Relaxed structures from a DFT study of F on O's site in amorphous InGaZnO4 (cooled at 3 K/ps)

They can include metastable forms and reference structures, such as a clean host or a free molecule. Learned potentials proposed many of the starting structures, and made any amorphous part.

A periodic cell (FGa24In24O95Zn24, charge +1), relaxed in r2SCAN:
168
Lattice="12.7998 0 0 0 12.7998 0 0 0 12.7998" pbc="T T T"
In 1.514 2.494 0.113
O 7.002 11.367 0.069
O 4.104 6.435 0.271
O 1.617 11.851 0.328
O 6.403 8.7 0.391
O 9.591 10.376 0.655
O 4.503 3.441 0.803
In 9.804 6.465 0.816
O 11.477 12.262 0.772
O 1.851 4.663 0.87
Ga 3.477 8.075 0.949
O 11.331 7.732 0.977
O 1.661 8.065 1.071
O 12.526 1.978 1.163
O 9.027 4.562 1.237
O 11.761 4.861 1.163
O 4.58 10.771 1.234
Ga 3.673 4.999 1.339
In 3.296 12.467 1.327
O 5.228 0.553 1.441
O 12.601 9.807 1.515
Ga 0.232 11.557 1.48
O 2.452 1.566 1.709
Zn 9.523 12.254 1.658
O 6.426 6.115 1.798
Ga 6.257 11.76 1.763
In 10.725 3.163 1.887
Ga 5.276 2.284 2.049
Ga 0.498 5.107 2.164
O 9.95 1.263 2.265
O 7.014 2.939 2.316
Ga 7.517 4.746 2.278
In 10.536 9.223 2.317
O 8.807 7.884 2.404
Zn 6.775 8.366 2.36
O 4.328 8.182 2.589
O 7.695 12.678 2.585
Ga 0.751 8.583 2.667
In 0.811 1.507 3.074
O 3.496 5.173 3.139
O 0.502 6.667 3.104
O 6.432 10.371 3.083
O 0.352 12.148 3.238
O 10.05 11.084 3.27
O 0.629 3.725 3.405
In 4.213 10.086 3.446
O 3.264 11.961 3.466
In 8.434 1.745 3.623
O 4.635 2.578 3.735
O 1.984 9.467 3.821
O 11.976 8.803 3.854
O 10.084 3.289 4.01
Zn 2.663 3.653 4.117
O 7.793 5.028 4.078
In 4.652 6.631 4.08
In 8.084 11.304 4.126
Zn 8.435 7.025 4.21
Zn 3.982 0.777 4.321
O 6.473 7.712 4.333
Zn 6.151 3.761 4.432
O 10.349 6.319 4.366
Ga 11.971 7.052 4.417
In 11.17 12.477 4.394
O 2.27 1.735 4.626
O 12.237 1.393 4.676
Zn 11.955 3.221 4.823
In 1.444 11.307 4.979
O 9.134 0.177 5.058
O 7.193 2.358 5.197
In 9.507 4.717 5.452
O 5.317 5.141 5.478
Zn 1.82 8.321 5.468
O 8.24 9.787 5.455
O 5.43 0.009 5.557
O 4.665 10.049 5.557
O 3.395 7.268 5.704
O 0.374 7.041 5.827
O 2.134 4.148 6.037
In 6.375 8.953 6.022
O 12.22 11.608 6.012
O 11.926 4.524 6.189
Ga 5.934 1.605 6.345
O 8.451 6.468 6.323
Ga 0.795 5.351 6.385
O 2.727 12.361 6.363
Ga 4.406 11.6 6.549
Zn 4.021 4.275 6.622
O 1.397 9.843 6.581
In 2.25 1.658 6.694
Zn 6.646 5.859 6.701
O 4.305 2.379 6.804
Zn 8.698 0.582 6.871
Zn 12.224 9.812 7.02
Ga 8.989 10.035 7.133
O 10.446 9.011 7.359
O 9.515 4.032 7.505
Ga 3.87 7.299 7.454
O 5.702 7.517 7.45
Zn 9.71 7.215 7.592
O 7.162 1.445 7.679
Zn 12.105 12.749 7.655
O 8.586 11.657 7.818
O 7.406 9.387 7.926
O 0.671 1.278 7.986
O 10.212 0.985 8.139
Zn 11.556 4.747 8.142
O 3.837 5.532 8.123
O 6.432 4.816 8.347
O 0.662 5.614 8.26
O 4.926 11.156 8.277
Zn 1.88 9.871 8.525
Ga 9.966 2.672 8.723
F 2.468 3.048 8.812
Zn 8.256 4.873 8.796
O 3.095 8.283 8.788
O 0.093 9.066 8.835
O 10.936 6.407 8.874
Zn 6.805 11.047 8.942
O 11.429 11.404 8.896
Zn 2.181 5.089 9.109
O 8.454 6.804 9.301
In 6.739 7.998 9.326
O 4.6 0.855 9.362
O 11.529 3.288 9.447
Zn 12.723 7.205 9.364
In 6.697 1.847 9.593
Ga 5.071 5.154 9.562
In 9.586 12.251 9.619
Ga 4 11.924 9.721
O 2.269 11.345 9.779
In 0.465 2.174 9.867
O 8.524 3.083 9.876
Ga 11.507 9.791 9.877
Ga 3.681 2.22 10.065
O 7.412 12.56 10.062
O 5.088 3.377 10.194
O 5.45 6.788 10.476
Ga 9.897 6.884 10.534
O 3.209 5.345 10.662
In 3.315 7.507 10.725
O 6.567 9.649 10.651
O 9.701 10.293 10.669
O 11.295 8.091 10.823
O 1.154 7.19 11.131
O 2.404 1.732 11.177
Zn 1.048 11.888 11.22
O 12.762 0.777 11.293
O 0.629 3.786 11.375
O 4.845 11.741 11.38
O 12.377 10.436 11.506
O 10.057 0.033 11.58
O 10.155 5.354 11.577
O 6.646 1.699 11.748
Ga 6.49 12.668 11.681
In 8.742 3.731 11.918
Zn 11.684 4.259 11.933
O 6.951 4.733 11.898
Zn 1.607 5.436 11.867
O 8.586 7.417 12.027
Zn 5.665 3.336 12.13
O 3.774 8.966 12.112
In 8.188 9.51 12.114
Ga 10.716 11.153 12.161
Ga 5.284 10.073 12.291
Ga 11.396 1.066 12.521
O 10.468 2.71 12.474
In 6.358 6.647 12.548
In 12.786 8.468 12.471

A periodic cell (FGa24In24O95Zn24, charge +1), relaxed in HSE06:
168
Lattice="12.7998 0 0 0 12.7998 0 0 0 12.7998" pbc="T T T"
In 1.485 2.478 0.112
O 6.996 11.371 0.07
O 4.114 6.423 0.292
O 6.41 8.702 0.376
O 1.617 11.848 0.354
O 9.586 10.382 0.651
O 4.518 3.443 0.808
In 9.767 6.503 0.811
O 11.472 12.273 0.781
O 1.854 4.652 0.872
O 11.316 7.736 0.958
Ga 3.475 8.059 0.955
O 1.661 8.081 1.069
O 12.506 1.985 1.172
O 9.036 4.589 1.231
O 11.769 4.845 1.187
O 4.578 10.778 1.23
Ga 3.668 4.985 1.344
In 3.287 12.461 1.354
O 5.21 0.551 1.479
O 12.596 9.805 1.51
Ga 0.221 11.555 1.489
O 2.421 1.551 1.705
Zn 9.518 12.276 1.659
O 6.49 6.158 1.775
Ga 6.251 11.76 1.761
In 10.701 3.175 1.882
Ga 5.258 2.286 2.061
O 9.85 1.322 2.181
Ga 0.507 5.091 2.17
Ga 7.53 4.761 2.274
In 10.542 9.232 2.301
O 6.979 2.973 2.36
O 8.827 7.897 2.411
Zn 6.781 8.344 2.352
O 4.316 8.182 2.598
O 7.682 12.67 2.599
Ga 0.749 8.583 2.662
In 0.799 1.499 3.075
O 3.515 5.176 3.139
O 0.493 6.664 3.084
O 6.432 10.366 3.071
O 0.358 12.132 3.249
O 10.056 11.092 3.264
O 0.646 3.717 3.409
In 4.23 10.082 3.443
O 3.268 11.938 3.469
In 8.427 1.741 3.628
O 4.596 2.57 3.737
O 11.966 8.792 3.831
O 1.976 9.462 3.821
O 10.069 3.294 4.004
Zn 2.659 3.639 4.124
O 7.802 5.034 4.072
In 4.635 6.638 4.098
In 8.089 11.296 4.107
Zn 8.438 7.017 4.212
Zn 3.959 0.768 4.329
O 6.462 7.703 4.343
Zn 6.149 3.752 4.412
O 10.353 6.318 4.396
Ga 11.972 7.048 4.399
In 11.173 12.441 4.421
O 12.172 1.392 4.599
O 2.233 1.709 4.65
Zn 11.947 3.223 4.806
In 1.45 11.288 4.977
O 9.135 0.167 5.052
O 7.176 2.341 5.188
In 9.504 4.716 5.447
O 5.316 5.131 5.465
Zn 1.814 8.316 5.468
O 8.214 9.81 5.455
O 4.684 10.051 5.545
O 5.411 0.014 5.565
O 3.408 7.289 5.717
O 0.378 7.027 5.799
O 2.146 4.17 6.028
In 6.373 8.948 6.017
O 12.234 11.622 6.024
O 11.942 4.506 6.189
Ga 5.926 1.6 6.348
O 8.454 6.446 6.332
Ga 0.795 5.348 6.378
O 2.726 12.335 6.357
Ga 4.41 11.59 6.544
Zn 4.023 4.27 6.621
O 1.387 9.84 6.579
In 2.265 1.619 6.707
Zn 6.635 5.863 6.691
O 4.293 2.366 6.803
Zn 8.691 0.568 6.877
Zn 12.218 9.816 7.03
Ga 8.976 10.033 7.126
O 10.435 9.016 7.32
O 9.523 4.02 7.491
Ga 3.882 7.303 7.463
O 5.708 7.526 7.453
Zn 9.719 7.219 7.587
O 7.15 1.448 7.682
Zn 12.112 12.755 7.679
O 8.592 11.646 7.829
O 7.402 9.377 7.914
O 0.699 1.271 8.009
O 10.199 0.98 8.149
Zn 11.572 4.747 8.138
O 3.855 5.537 8.12
O 0.672 5.632 8.249
O 6.439 4.833 8.348
O 4.925 11.167 8.273
Zn 1.878 9.868 8.527
Ga 9.968 2.671 8.719
F 2.478 3.057 8.829
Zn 8.266 4.876 8.767
O 3.101 8.28 8.794
O 0.087 9.075 8.841
O 10.939 6.403 8.872
Zn 6.805 11.032 8.947
O 11.43 11.404 8.908
Zn 2.197 5.093 9.084
O 8.465 6.809 9.303
In 6.756 7.991 9.323
O 4.595 0.857 9.384
O 11.546 3.267 9.409
Zn 12.722 7.211 9.366
In 6.706 1.839 9.598
Ga 5.08 5.161 9.559
In 9.591 12.241 9.621
Ga 4 11.922 9.717
O 2.272 11.348 9.786
In 0.467 2.178 9.882
O 8.528 3.087 9.874
Ga 11.519 9.802 9.898
Ga 3.69 2.23 10.078
O 7.424 12.556 10.059
O 5.092 3.389 10.195
O 5.462 6.791 10.474
Ga 9.909 6.892 10.528
O 3.21 5.375 10.649
O 6.594 9.636 10.64
In 3.312 7.515 10.721
O 9.712 10.3 10.681
O 11.301 8.098 10.817
O 1.158 7.195 11.144
O 2.409 1.763 11.188
Zn 1.057 11.889 11.243
O 12.782 0.8 11.322
O 0.622 3.789 11.382
O 4.859 11.708 11.36
O 12.378 10.436 11.525
O 10.081 0.033 11.568
O 10.172 5.378 11.582
O 6.607 1.673 11.727
Ga 6.486 12.647 11.662
In 8.772 3.775 11.894
O 6.969 4.733 11.921
Zn 1.626 5.426 11.862
Zn 11.694 4.275 11.992
O 8.589 7.432 12.019
Zn 5.684 3.333 12.131
O 3.791 8.94 12.118
In 8.191 9.517 12.108
Ga 10.718 11.16 12.169
Ga 5.285 10.065 12.301
Ga 11.389 1.078 12.526
O 10.465 2.725 12.457
In 6.354 6.652 12.536
In 12.784 8.46 12.474
